Relaxed structures from a DFT study of Mo on Si's site in SiC (P63mc)

They can include metastable forms and reference structures, such as a clean host or a free molecule. Learned potentials proposed many of the starting structures, and made any amorphous part.

A periodic cell (C48MoSi47, charge +1, atomic moments summing to 0.9 μB), relaxed in r2SCAN:
96
Lattice="0 0 10.0772 9.2335 5.3309 0 0 10.6619 0" pbc="T T T"
Si 0.001 5.333 -0.001
Si 6.154 5.329 -0.001
C 1.616 2.708 1.831
C 4.626 2.673 1.884
C 0.003 5.333 1.891
C 3.09 5.333 1.885
C 6.159 5.332 1.891
C 1.549 7.975 1.886
C 4.602 8.002 1.887
C 7.606 8.069 1.867
C 0.021 10.552 1.863
C 3.081 10.662 1.891
C 6.142 10.681 1.886
C 7.695 13.312 1.887
Si 4.616 4.441 2.523
Si 1.552 4.475 2.527
Si 0.003 7.107 2.525
Si 3.08 7.103 2.523
Si 6.114 7.101 2.525
Mo 9.226 7.105 2.526
Si 1.577 9.729 2.532
Si 4.618 9.775 2.524
Si 7.675 9.828 2.532
Si 3.115 12.432 2.527
Si 6.154 12.443 2.523
Si 7.67 15.072 2.525
C 3.076 1.777 4.416
C 1.538 4.441 4.416
C 4.615 4.441 4.415
C 3.074 7.105 4.414
C 6.142 7.107 4.416
C 1.538 9.765 4.422
C 4.612 9.773 4.416
C 7.687 9.777 4.422
C 6.151 12.437 4.414
C 9.232 12.435 4.417
C 7.687 15.093 4.415
C 9.221 7.101 4.52
Si 4.621 2.667 5.043
Si 3.082 5.333 5.042
Si 6.15 5.327 5.044
Si 1.539 7.986 5.045
Si 4.605 7.999 5.043
Si 3.078 10.66 5.046
Si 6.146 10.666 5.045
Si 9.232 10.662 5.046
Si 7.691 13.315 5.043
Si 1.562 2.679 5.062
Si 7.65 8.01 5.066
Si 9.223 15.948 5.066
C 1.546 2.669 6.941
C 0 5.33 6.928
C 3.081 5.334 6.925
C 6.156 5.33 6.928
C 1.54 7.991 6.929
C 4.613 7.997 6.928
C 7.687 7.999 6.942
C 3.078 10.661 6.928
C 6.152 10.665 6.929
C 4.622 13.327 6.925
C 7.694 13.322 6.927
C 9.232 15.983 6.941
Si 0 3.558 7.554
Si 3.092 3.561 7.552
Si 1.542 6.216 7.559
Si 4.618 6.222 7.558
Si 7.691 6.216 7.558
Si 0.002 8.869 7.557
Si 3.076 8.885 7.56
Si 6.144 8.893 7.558
Si 1.544 11.547 7.554
Si 7.694 11.547 7.56
Si 4.616 11.553 7.559
Si 6.159 14.214 7.558
C 3.096 3.563 9.438
C 0.003 8.869 9.449
C 9.232 8.886 9.449
C 1.54 11.548 9.448
C 1.542 6.214 9.453
C 4.622 6.223 9.454
C 7.696 6.22 9.457
C 3.076 8.887 9.454
C 6.145 8.894 9.45
C 7.696 11.546 9.454
C 4.615 11.554 9.453
C 6.162 14.217 9.454
Si 1.556 2.675 10.021
Si 7.681 8.004 10.04
Si 0.001 10.645 10.038
Si 3.083 5.334 10.072
Si 1.544 7.988 10.076
Si 4.61 7.998 10.076
Si 3.08 10.661 10.076
Si 6.152 10.67 10.076
Si 4.623 13.329 10.072
Si 7.694 13.32 10.075

A periodic cell (C92MoSi91, charge +2), relaxed in r2SCAN:
184
Lattice="1.5389 7.9964 10.0772 10.7724 7.9964 0 -9.2335 10.6619 0" pbc="T T T"
Si -1.55 2.728 0.014
Si 1.55 2.728 0.015
Si -3.079 5.343 0.001
Si 0.001 5.349 0.001
Si 3.08 5.343 0.001
Si 6.143 5.324 0.001
Si -4.602 7.989 0.001
Si -1.536 7.997 0
Si 4.603 7.995 0.001
Si 7.636 7.976 0.014
Si -6.095 10.64 0.015
Si -3.065 10.656 0.002
Si 0.003 10.659 0
Si 3.076 10.66 -0.001
Si 6.149 10.665 0.001
Si -4.61 13.33 0.002
Si -1.546 13.317 0.001
Si 1.539 13.317 0.001
Si 4.625 13.316 0
Si -0.047 15.952 0.015
Si 3.126 15.952 0.014
C 1.544 2.672 1.889
C 0 5.334 1.889
C 3.08 5.334 1.889
C -4.615 7.996 1.888
C -1.538 7.996 1.889
C 1.539 7.996 1.888
C 4.613 7.997 1.888
C 7.689 7.997 1.889
C -6.147 10.663 1.89
C -3.074 10.662 1.888
C 0.001 10.661 1.888
C 3.076 10.66 1.887
C 6.153 10.662 1.886
C 9.229 10.668 1.889
C -4.615 13.327 1.887
C -1.538 13.324 1.887
C 1.539 13.325 1.886
C 4.617 13.324 1.886
C 7.692 13.328 1.887
C -3.079 15.992 1.887
C -0.002 15.986 1.889
C 3.081 15.986 1.889
C 1.539 18.658 1.905
Si -1.543 4.458 2.522
Si 1.542 4.458 2.523
Si -3.076 7.108 2.519
Si 0 7.112 2.518
Si 3.075 7.111 2.519
Si 6.142 7.103 2.523
Si -4.601 9.768 2.525
Si -1.536 9.772 2.518
Si 1.539 9.772 2.517
Si 4.613 9.774 2.518
Si 7.685 9.779 2.523
Si 10.772 9.824 2.533
Si -6.146 12.444 2.524
Si -3.076 12.437 2.521
Si 0 12.435 2.518
Si 3.079 12.435 2.518
Si 6.155 12.438 2.521
Si -4.617 15.104 2.519
Si -1.549 15.093 2.525
Si 1.54 15.093 2.523
Si 4.629 15.093 2.524
Si -0.043 17.744 2.533
Si 3.122 17.745 2.533
C 1.539 4.444 4.413
C -0.001 7.107 4.416
C 3.077 7.108 4.417
C -4.615 9.774 4.414
C -1.539 9.773 4.413
C 1.538 9.773 4.416
C 4.616 9.773 4.413
C 7.694 9.773 4.411
C -6.156 12.44 4.412
C -3.078 12.438 4.413
C 0.001 12.44 4.412
C 3.077 12.441 4.412
C 6.155 12.438 4.413
C 9.231 12.439 4.413
C -4.615 15.103 4.411
C -1.538 15.103 4.413
C 1.54 15.105 4.412
C 4.617 15.104 4.413
C 7.693 15.103 4.412
C -3.076 17.768 4.413
C 0 17.77 4.412
C 3.079 17.771 4.411
C 1.539 20.436 4.411
Si -0.003 5.328 5.028
Si -1.544 7.996 5.027
Si 1.538 7.997 5.024
Si 4.62 7.997 5.027
Si -3.077 10.663 5.037
Si -0.003 10.665 5.027
Si 3.079 10.666 5.026
Si 6.154 10.663 5.036
Si 9.228 10.664 5.039
Si -4.614 13.327 5.036
Si -1.539 13.326 5.036
Si 1.539 13.327 5.036
Si 4.617 13.327 5.036
Si 7.691 13.328 5.036
Si -6.151 15.99 5.027
Si -3.076 15.99 5.037
Si 0.001 15.987 5.04
Si 3.079 15.988 5.039
Si 6.155 15.993 5.038
Si -1.542 18.661 5.039
Si 1.54 18.659 5.039
Si 4.623 18.662 5.04
Si 3.083 21.326 5.039
C 1.539 7.998 6.945
C -3.077 10.661 6.926
C 0 10.671 6.923
C 3.079 10.671 6.923
C 6.156 10.661 6.926
C -4.615 13.325 6.924
C -1.538 13.329 6.924
C 1.54 13.33 6.924
C 4.617 13.329 6.924
C 7.693 13.327 6.925
C 10.766 13.324 6.923
C -6.149 15.989 6.923
C -3.076 15.992 6.924
C 0.001 15.993 6.925
C 3.077 15.993 6.924
C 6.154 15.993 6.925
C 9.227 15.991 6.923
C -4.609 18.655 6.923
C -1.536 18.656 6.924
C 1.54 18.657 6.922
C 4.616 18.657 6.925
C 0 21.322 6.924
C 3.078 21.324 6.925
Si -0.023 8.899 7.503
Si 3.101 8.899 7.503
Si -7.694 16.856 7.503
Si 7.694 11.55 7.554
Si -1.546 11.558 7.553
Si 1.539 11.56 7.552
Si 4.623 11.557 7.553
Si -3.077 14.214 7.555
Si 0 14.217 7.557
Si 3.079 14.218 7.557
Si 6.154 14.218 7.555
Si 9.226 14.213 7.551
Si -4.608 16.877 7.551
Si -1.537 16.879 7.557
Si 1.539 16.881 7.558
Si 4.615 16.881 7.556
Si 7.685 16.884 7.553
Si -3.068 19.548 7.553
Si 0.002 19.545 7.555
Si 3.079 19.545 7.556
Si 6.156 19.546 7.555
Si 1.537 22.205 7.552
Si 4.621 22.204 7.551
C 3.154 8.929 9.428
C -1.548 11.56 9.449
C 4.626 11.56 9.45
C -3.079 14.215 9.45
C 9.229 14.214 9.449
C -4.611 16.878 9.449
C 7.682 16.884 9.449
C 10.697 16.926 9.429
C 0.004 19.544 9.449
C 3.078 19.545 9.449
C 6.154 19.543 9.449
C -1.538 22.211 9.45
C 1.536 22.199 9.448
C 4.62 22.199 9.447
C 3.078 24.791 9.428
C 1.54 11.558 9.45
C 0 14.218 9.452
C 3.08 14.218 9.452
C 6.155 14.219 9.451
C -1.536 16.88 9.452
C 1.538 16.882 9.452
C 4.613 16.882 9.451
C -3.063 19.549 9.451
Mo 1.539 7.998 10.019
Si 3.075 15.996 10.076

A periodic cell (C92MoSi91, atomic moments summing to 1.7 μB), relaxed in r2SCAN:
184
Lattice="1.5389 7.9964 10.0772 10.7724 7.9964 0 -9.2335 10.6619 0" pbc="T T T"
Si -1.562 2.701 0.006
Si 1.563 2.701 0.007
Si -3.084 5.345 0.004
Si -0.001 5.334 0.005
Si 3.085 5.345 0.006
Si 6.153 5.331 0.003
Si -4.618 7.997 0.004
Si -1.54 7.996 0.005
Si 1.533 7.997 0.005
Si 4.602 8 0.006
Si 7.653 7.998 0.006
Si -6.112 10.666 0.008
Si -3.063 10.656 0.005
Si 0.004 10.659 0.005
Si 3.078 10.659 0.003
Si 6.154 10.663 0.002
Si -4.612 13.329 0.003
Si -1.546 13.312 0.004
Si 1.539 13.32 0.001
Si 4.625 13.314 0.004
Si -0.019 15.953 0.007
Si 3.096 15.954 0.007
C 1.542 2.668 1.894
C 0 5.331 1.895
C 3.079 5.334 1.895
C -4.617 7.997 1.892
C -1.538 7.996 1.895
C 1.537 7.995 1.895
C 4.613 7.997 1.894
C 7.691 7.995 1.893
C -6.15 10.661 1.896
C -3.075 10.66 1.893
C 0.002 10.66 1.895
C 3.078 10.661 1.893
C 6.158 10.662 1.891
C 9.232 10.665 1.894
C -4.616 13.327 1.891
C -1.541 13.324 1.892
C 1.539 13.326 1.889
C 4.62 13.324 1.892
C 7.693 13.331 1.892
C -3.078 15.992 1.89
C -0.003 15.987 1.895
C 3.08 15.988 1.895
C 1.54 18.657 1.983
Si -1.542 4.445 2.524
Si 1.54 4.443 2.526
Si -3.079 7.108 2.524
Si 0.001 7.108 2.527
Si 3.076 7.109 2.528
Si 6.153 7.106 2.523
Si -4.613 9.772 2.526
Si -1.538 9.773 2.525
Si 1.54 9.771 2.526
Si 4.619 9.774 2.522
Si 7.694 9.773 2.524
Si 10.773 9.781 2.537
Si -6.154 12.438 2.525
Si -3.078 12.436 2.524
Si 0 12.439 2.521
Si 3.079 12.439 2.521
Si 6.157 12.438 2.524
Si -4.615 15.103 2.522
Si -1.541 15.101 2.524
Si 1.539 15.102 2.524
Si 4.619 15.101 2.525
Si -0.007 17.764 2.537
Si 3.086 17.765 2.538
C 1.539 4.442 4.418
C 0.001 7.108 4.425
C 3.076 7.109 4.425
C -4.615 9.773 4.42
C -1.539 9.773 4.417
C 1.54 9.772 4.424
C 4.618 9.774 4.415
C 7.694 9.771 4.419
C -6.157 12.437 4.42
C -3.078 12.437 4.418
C -0.001 12.442 4.414
C 3.077 12.442 4.414
C 6.156 12.438 4.419
C 9.229 12.439 4.416
C -4.615 15.101 4.414
C -1.541 15.103 4.418
C 1.538 15.105 4.419
C 4.617 15.103 4.419
C 7.691 15.104 4.415
C -3.078 17.768 4.414
C -0.008 17.764 4.431
C 3.087 17.764 4.432
C 1.539 20.444 4.432
Si -0.004 5.327 5.037
Si -1.545 7.995 5.037
Si 4.621 7.996 5.036
Si -3.077 10.661 5.043
Si -0.001 10.667 5.036
Si 3.08 10.668 5.036
Si 6.156 10.661 5.043
Si 9.231 10.663 5.046
Si -4.617 13.325 5.042
Si -1.54 13.328 5.041
Si 1.538 13.329 5.041
Si 4.617 13.328 5.041
Si 7.693 13.328 5.042
Si -6.152 15.989 5.037
Si -3.078 15.992 5.04
Si -0.003 15.99 5.047
Si 3.079 15.99 5.047
Si 6.154 15.993 5.042
Si -1.541 18.655 5.046
Si 1.539 18.657 5.04
Si 4.619 18.657 5.048
Si 3.078 21.325 5.049
Si 1.539 7.996 5.058
C -3.077 10.662 6.932
C -0.003 10.676 6.917
C 3.082 10.676 6.917
C 6.156 10.662 6.933
C -4.613 13.324 6.929
C -1.539 13.332 6.929
C 1.539 13.329 6.93
C 4.617 13.332 6.929
C 7.693 13.328 6.931
C 10.763 13.317 6.918
C -6.145 15.983 6.918
C -3.077 15.993 6.929
C 0 15.991 6.934
C 3.076 15.991 6.934
C 6.151 15.993 6.929
C 9.22 15.989 6.918
C -4.603 18.655 6.917
C -1.537 18.656 6.932
C 1.54 18.656 6.931
C 4.619 18.657 6.935
C -0.004 21.32 6.933
C 3.079 21.323 6.937
C 1.539 7.996 6.977
Si -0.037 8.906 7.541
Si 3.116 8.906 7.542
Si -7.694 16.837 7.542
Si -1.542 11.558 7.561
Si 1.539 11.552 7.557
Si 4.621 11.559 7.561
Si 7.694 11.55 7.564
Si -3.078 14.218 7.562
Si 0 14.216 7.564
Si 3.077 14.216 7.564
Si 6.154 14.219 7.562
Si 9.233 14.215 7.558
Si -4.616 16.882 7.558
Si -1.538 16.88 7.563
Si 1.538 16.88 7.564
Si 4.613 16.88 7.565
Si 7.686 16.881 7.562
Si -3.069 19.546 7.563
Si 0.001 19.543 7.563
Si 3.079 19.544 7.564
Si 6.157 19.545 7.564
Si 1.534 22.205 7.563
Si 4.623 22.205 7.563
C 3.224 8.97 9.405
C 10.627 16.966 9.403
C 3.077 24.709 9.405
C -1.555 11.579 9.456
C 1.539 11.552 9.455
C 4.635 11.578 9.457
C -3.081 14.222 9.456
C 0 14.217 9.459
C 3.078 14.217 9.46
C 6.157 14.225 9.457
C 9.234 14.215 9.454
C -4.617 16.883 9.454
C -1.54 16.878 9.458
C 1.536 16.88 9.46
C 4.606 16.88 9.459
C 7.664 16.883 9.456
C -3.044 19.547 9.457
C 0.006 19.537 9.458
C 3.08 19.541 9.458
C 6.158 19.54 9.458
C -1.537 22.213 9.457
C 1.524 22.182 9.456
C 4.632 22.183 9.457
Mo 1.54 7.996 9.991

A periodic cell (C92MoSi91, charge -1, atomic moments summing to 2.2 μB), relaxed in r2SCAN:
184
Lattice="1.5389 7.9964 10.0772 10.7724 7.9964 0 -9.2335 10.6619 0" pbc="T T T"
Si -1.561 2.697 0.001
Si 1.57 2.692 0.002
Si -3.084 5.345 0.003
Si 0.002 5.329 0.005
Si 3.089 5.347 0.005
Si -4.62 8 0.001
Si -1.54 7.996 0.003
Si 1.533 7.997 0.005
Si 4.605 8.001 0.005
Si 7.681 7.992 0.007
Si -6.121 10.671 0.005
Si -3.059 10.657 0.004
Si 0.006 10.661 0.004
Si 3.08 10.66 0.003
Si 6.157 10.656 -0.001
Si -4.61 13.328 0
Si -1.543 13.315 0.002
Si 1.537 13.328 0
Si 4.624 13.315 0.004
Si -0.008 15.988 0.005
C 1.548 2.675 1.893
C 0.003 5.332 1.895
C 3.083 5.338 1.894
C -4.616 7.997 1.891
C -1.537 7.996 1.894
C 1.538 7.995 1.894
C 4.612 7.997 1.894
C 7.685 8.003 1.895
C -6.139 10.666 1.896
C -3.069 10.66 1.893
C 0.005 10.66 1.895
C 3.08 10.661 1.893
C 6.159 10.664 1.889
C 9.235 10.668 1.892
C -4.614 13.328 1.891
C -1.54 13.324 1.891
C 1.542 13.327 1.889
C 4.621 13.325 1.891
C 7.694 13.332 1.89
C -3.074 15.995 1.888
C 0.002 15.987 1.895
C 3.082 15.994 1.892
C 1.553 18.673 2.015
Si -1.541 4.444 2.521
Si 1.546 4.443 2.522
Si -3.081 7.109 2.522
Si 0.002 7.107 2.527
Si 3.078 7.111 2.528
Si 6.159 7.112 2.521
Si -4.611 9.776 2.522
Si -1.537 9.773 2.524
Si 1.542 9.77 2.527
Si 4.623 9.774 2.521
Si 7.698 9.771 2.522
Si 10.782 9.784 2.542
Si -6.153 12.439 2.523
Si -3.075 12.438 2.521
Si 0.002 12.443 2.518
Si 3.079 12.441 2.518
Si 6.157 12.438 2.521
Si -4.61 15.105 2.518
Si -1.533 15.104 2.52
Si 1.54 15.107 2.52
Si 4.617 15.104 2.521
Si 0.004 17.777 2.504
Si 3.09 17.779 2.531
C 1.541 4.443 4.415
C 0.002 7.109 4.424
C 3.077 7.11 4.425
C -4.611 9.773 4.419
C -1.536 9.773 4.416
C 1.542 9.772 4.424
C 4.62 9.774 4.415
C 7.698 9.771 4.419
C -6.156 12.438 4.421
C -3.076 12.436 4.417
C 0.002 12.442 4.412
C 3.079 12.441 4.413
C 6.157 12.437 4.416
C 9.23 12.439 4.413
C -4.612 15.101 4.411
C -1.538 15.103 4.416
C 1.541 15.106 4.418
C 4.619 15.103 4.417
C 7.693 15.104 4.413
C -3.077 17.767 4.413
C -0.008 17.762 4.424
C 3.092 17.762 4.433
C 1.541 20.449 4.439
Si -0.003 5.326 5.036
Si -1.543 7.994 5.037
Si 4.624 7.995 5.037
Si -3.075 10.661 5.043
Si 0.002 10.668 5.036
Si 3.082 10.667 5.037
Si 6.16 10.659 5.042
Si 9.233 10.663 5.048
Si -4.616 13.325 5.04
Si -1.538 13.33 5.038
Si 1.54 13.331 5.039
Si 4.618 13.328 5.038
Si 7.694 13.327 5.039
Si -6.149 15.989 5.035
Si -3.075 15.992 5.037
Si -0.001 15.995 5.042
Si 3.081 15.992 5.046
Si 6.155 15.993 5.04
Si -1.535 18.652 5.042
Si 1.539 18.655 5.033
Si 4.62 18.656 5.047
Si 1.541 7.996 5.065
Si 3.079 21.327 5.052
C -3.075 10.661 6.932
C -0.001 10.677 6.914
C 3.082 10.675 6.916
C 6.156 10.661 6.931
C -4.61 13.324 6.929
C -1.537 13.333 6.927
C 1.54 13.329 6.929
C 4.617 13.332 6.926
C 7.692 13.327 6.926
C 10.763 13.317 6.912
C -6.141 15.982 6.912
C -3.074 15.993 6.926
C 0.002 15.991 6.933
C 3.078 15.991 6.934
C 6.151 15.993 6.928
C 9.218 15.988 6.913
C -4.6 18.653 6.915
C -1.534 18.655 6.932
C 1.542 18.656 6.93
C 4.621 18.658 6.936
C -0.004 21.321 6.935
C 3.081 21.325 6.94
C 1.541 7.998 6.978
Si -0.039 8.906 7.547
Si -7.692 16.836 7.544
Si 3.121 8.906 7.558
Si 1.542 11.549 7.559
Si -1.539 11.558 7.561
Si 4.621 11.557 7.564
Si 7.694 11.55 7.564
Si -3.076 14.219 7.561
Si 0.003 14.217 7.564
Si 3.079 14.216 7.565
Si 6.156 14.219 7.562
Si 9.233 14.215 7.556
Si -4.614 16.882 7.557
Si -1.537 16.88 7.563
Si 1.539 16.88 7.564
Si 4.615 16.88 7.566
Si 7.687 16.878 7.569
Si -3.069 19.544 7.568
Si 0.003 19.543 7.564
Si 3.08 19.545 7.565
Si 6.159 19.545 7.565
Si 1.534 22.208 7.571
Si 4.625 22.208 7.566
C 3.257 8.983 9.4
C 9.226 14.213 9.444
C 10.598 16.979 9.391
C 3.079 24.691 9.388
C -1.555 11.582 9.454
C 1.543 11.553 9.455
C 4.638 11.586 9.455
C -3.08 14.222 9.456
C 0.002 14.217 9.459
C 3.079 14.218 9.46
C 6.158 14.227 9.456
C -4.611 16.885 9.45
C -1.538 16.876 9.458
C 1.536 16.881 9.46
C 4.603 16.88 9.46
C 7.66 16.878 9.46
C -3.034 19.545 9.46
C 0.01 19.535 9.458
C 3.082 19.543 9.459
C 6.16 19.54 9.458
C -1.536 22.213 9.456
C 1.521 22.188 9.462
C 4.636 22.185 9.458
Mo 1.524 7.994 10.015
Si 7.696 13.33 10.074
Si 4.632 23.965 10.076

A periodic cell (C92MoSi91, charge +1, atomic moments summing to 0.9 μB), relaxed in r2SCAN:
184
Lattice="1.5389 7.9964 10.0772 10.7724 7.9964 0 -9.2335 10.6619 0" pbc="T T T"
Si -1.557 2.726 0.011
Si 1.557 2.715 0.008
Si -3.08 5.348 0.004
Si 0.001 5.345 0.002
Si 3.08 5.346 0.003
Si 6.148 5.328 0.003
Si -4.608 7.996 0.003
Si -1.536 8.001 0.002
Si 1.538 8.001 0.002
Si 4.607 7.999 0.003
Si 7.655 7.99 0.008
Si -6.116 10.657 0.009
Si -3.069 10.658 0.003
Si 0.002 10.66 0.002
Si 3.079 10.661 0.001
Si 6.154 10.668 0.002
Si -4.612 13.331 0.003
Si -1.547 13.314 0.004
Si 1.541 13.316 0.003
Si 4.629 13.315 0.004
Si -0.035 15.95 0.012
Si 3.121 15.945 0.013
C 1.541 2.665 1.889
C 0.001 5.334 1.891
C 3.077 5.333 1.891
C -4.614 7.997 1.89
C -1.537 7.998 1.891
C 1.539 7.998 1.892
C 4.614 7.997 1.891
C 7.69 7.996 1.889
C -6.153 10.662 1.889
C -3.077 10.661 1.889
C 0.001 10.662 1.89
C 3.08 10.663 1.889
C 6.159 10.663 1.889
C 9.233 10.667 1.892
C -4.617 13.328 1.89
C -1.542 13.323 1.89
C 1.54 13.325 1.889
C 4.622 13.325 1.89
C 7.696 13.331 1.891
C -3.08 15.991 1.889
C -0.006 15.983 1.893
C 3.084 15.984 1.894
C 1.527 18.633 1.945
Si 1.539 4.449 2.524
Si -1.539 4.452 2.527
Si -3.075 7.11 2.523
Si 0.001 7.112 2.522
Si 3.075 7.11 2.522
Si 6.147 7.104 2.522
Si -4.608 9.771 2.525
Si -1.537 9.775 2.52
Si 1.54 9.775 2.52
Si 4.618 9.775 2.519
Si 7.69 9.775 2.524
Si 10.773 9.792 2.528
Si -6.151 12.44 2.524
Si -3.078 12.436 2.523
Si 0 12.438 2.52
Si 3.081 12.439 2.52
Si 6.159 12.439 2.523
Si -4.619 15.104 2.523
Si -1.548 15.095 2.526
Si 1.539 15.096 2.525
Si 4.627 15.097 2.527
Si -0.031 17.75 2.543
Si 3.103 17.754 2.537
C 1.539 4.441 4.416
C 0.001 7.109 4.42
C 3.076 7.108 4.42
C -4.616 9.773 4.416
C -1.539 9.775 4.414
C 1.539 9.774 4.419
C 4.618 9.775 4.412
C 7.694 9.771 4.415
C -6.156 12.437 4.415
C -3.079 12.438 4.416
C -0.001 12.441 4.413
C 3.079 12.442 4.412
C 6.157 12.439 4.416
C 9.233 12.44 4.418
C -4.618 15.103 4.417
C -1.542 15.102 4.417
C 1.538 15.104 4.416
C 4.619 15.103 4.417
C 7.694 15.105 4.415
C -3.078 17.769 4.412
C -0.009 17.762 4.427
C 3.081 17.764 4.423
C 1.538 20.433 4.416
Si -0.001 5.33 5.035
Si -1.542 7.998 5.031
Si 1.539 7.998 5.039
Si 4.62 7.997 5.029
Si -3.078 10.663 5.04
Si -0.002 10.667 5.031
Si 3.08 10.668 5.029
Si 6.155 10.663 5.039
Si 9.229 10.662 5.04
Si -4.615 13.326 5.04
Si -1.54 13.326 5.04
Si 1.539 13.327 5.038
Si 4.618 13.327 5.039
Si 7.693 13.329 5.04
Si -6.154 15.991 5.035
Si -3.079 15.992 5.039
Si -0.003 15.985 5.045
Si 3.079 15.986 5.044
Si 6.155 15.993 5.041
Si -1.544 18.657 5.043
Si 1.537 18.652 5.041
Si 4.62 18.658 5.044
Si 3.08 21.322 5.041
C -3.078 10.664 6.929
C -0.003 10.674 6.921
C 3.082 10.676 6.916
C 6.158 10.664 6.928
C -4.614 13.326 6.928
C -1.54 13.332 6.927
C 1.539 13.329 6.927
C 4.618 13.332 6.927
C 7.695 13.329 6.929
C 10.769 13.323 6.927
C -6.15 15.987 6.928
C -3.077 15.994 6.927
C -0.001 15.992 6.93
C 3.078 15.992 6.929
C 6.154 15.994 6.928
C 9.225 15.991 6.921
C -4.605 18.656 6.915
C -1.538 18.657 6.929
C 1.539 18.656 6.927
C 4.617 18.658 6.929
C 0 21.322 6.926
C 3.078 21.321 6.929
C 1.54 7.998 6.961
Si -0.03 8.904 7.521
Si 3.112 8.906 7.514
Si -7.694 16.852 7.531
Si -1.545 11.561 7.557
Si 1.54 11.557 7.552
Si 4.623 11.56 7.554
Si 7.696 11.552 7.559
Si -3.077 14.218 7.559
Si 0 14.218 7.56
Si 3.078 14.217 7.559
Si 6.155 14.219 7.559
Si 9.231 14.216 7.554
Si -4.611 16.882 7.554
Si -1.537 16.881 7.56
Si 1.539 16.879 7.56
Si 4.615 16.881 7.56
Si 7.687 16.885 7.556
Si -3.07 19.549 7.555
Si 0.001 19.544 7.559
Si 3.078 19.542 7.56
Si 6.155 19.546 7.56
Si 1.537 22.203 7.559
Si 4.621 22.201 7.56
C 3.171 8.954 9.397
C 10.678 16.966 9.415
C 3.09 24.744 9.438
C -1.552 11.576 9.453
C 1.541 11.56 9.451
C 4.63 11.571 9.451
C -3.079 14.222 9.454
C 0 14.221 9.454
C 3.078 14.222 9.455
C 6.157 14.223 9.454
C 9.235 14.217 9.451
C -4.613 16.884 9.452
C -1.538 16.881 9.454
C 1.54 16.882 9.454
C 4.615 16.883 9.454
C 7.684 16.886 9.453
C -3.063 19.55 9.452
C 0.001 19.542 9.453
C 3.079 19.542 9.454
C 6.159 19.543 9.454
C -1.537 22.213 9.454
C 1.532 22.19 9.454
C 4.629 22.186 9.454
Mo 1.533 7.987 10.009

A periodic cell (C48MoSi47, charge +2), relaxed in HSE06:
96
Lattice="0 0 10.0772 9.2335 5.3309 0 0 10.6619 0" pbc="T T T"
Si 1.548 2.724 0.017
Si 4.61 2.662 0.005
Si 0.001 5.338 0.005
Si 3.079 5.333 0.005
Si 6.1 5.31 0.016
Si 1.588 7.96 0.016
Si 4.623 7.993 0.005
Si 7.686 8.057 0.016
Si 3.132 10.64 0.017
Si 6.158 10.662 0.005
Si 7.649 13.29 0.016
C 1.541 2.671 1.891
C 4.616 2.664 1.888
C 0 5.334 1.888
C 3.078 5.332 1.888
C 6.149 5.331 1.89
C 9.232 5.332 1.9
C 1.542 7.993 1.89
C 4.618 7.995 1.888
C 7.691 8.001 1.891
C 3.083 10.662 1.891
C 6.156 10.661 1.887
C 7.692 13.322 1.89
Si 3.082 1.78 2.526
Si 4.604 4.437 2.527
Si 7.649 4.416 2.536
Si 1.539 4.455 2.527
Si 0 7.102 2.527
Si 3.086 7.101 2.528
Si 6.149 7.11 2.526
Si 9.232 7.159 2.536
Si 1.581 9.749 2.535
Si 4.627 9.768 2.527
Si 7.693 9.785 2.528
Si 6.145 12.431 2.527
C 3.076 1.777 4.414
C 1.537 4.446 4.415
C 4.614 4.439 4.415
C 7.693 4.442 4.417
C 0 7.11 4.415
C 3.08 7.107 4.416
C 6.156 7.106 4.415
C 9.232 7.11 4.417
C 1.54 9.774 4.417
C 4.619 9.771 4.415
C 7.694 9.777 4.415
C 6.153 12.438 4.415
Si 0 0.001 5.026
Si 1.545 2.673 5.031
Si -0.001 5.333 5.038
Si 3.078 5.331 5.038
Si 6.145 5.332 5.032
Si 1.543 7.988 5.032
Si 4.617 7.996 5.039
Si 7.687 8.005 5.032
Si 3.088 10.664 5.032
Si 6.155 10.662 5.039
Si 4.617 13.326 5.038
Si 7.691 13.318 5.032
C -0.001 0 6.942
C 1.538 2.672 6.924
C 4.616 2.665 6.926
C 0 5.333 6.926
C 3.078 5.331 6.925
C 6.151 5.327 6.925
C 1.545 7.995 6.925
C 4.619 7.995 6.927
C 7.695 8.002 6.926
C 3.082 10.66 6.925
C 6.156 10.662 6.926
C 7.69 13.325 6.926
Si 1.56 0.901 7.503
Si 7.673 6.232 7.504
Si 0.002 8.86 7.504
Si 0 3.561 7.551
Si 3.083 3.559 7.551
Si 6.151 3.55 7.551
Si 1.542 6.214 7.551
Si 4.611 6.221 7.552
Si 3.086 8.883 7.551
Si 6.152 8.89 7.552
Si 7.694 11.544 7.552
Si 4.624 11.553 7.551
C 1.596 0.922 9.436
C 0.002 3.559 9.45
C 3.085 3.558 9.448
C 1.543 6.214 9.448
C 4.608 6.223 9.449
C 7.633 6.258 9.436
C 0.003 8.814 9.436
C 3.084 8.884 9.45
C 6.152 8.892 9.449
C 7.694 11.541 9.449
C 4.623 11.554 9.449
C 6.154 3.552 9.451
Mo 9.232 5.33 10.028
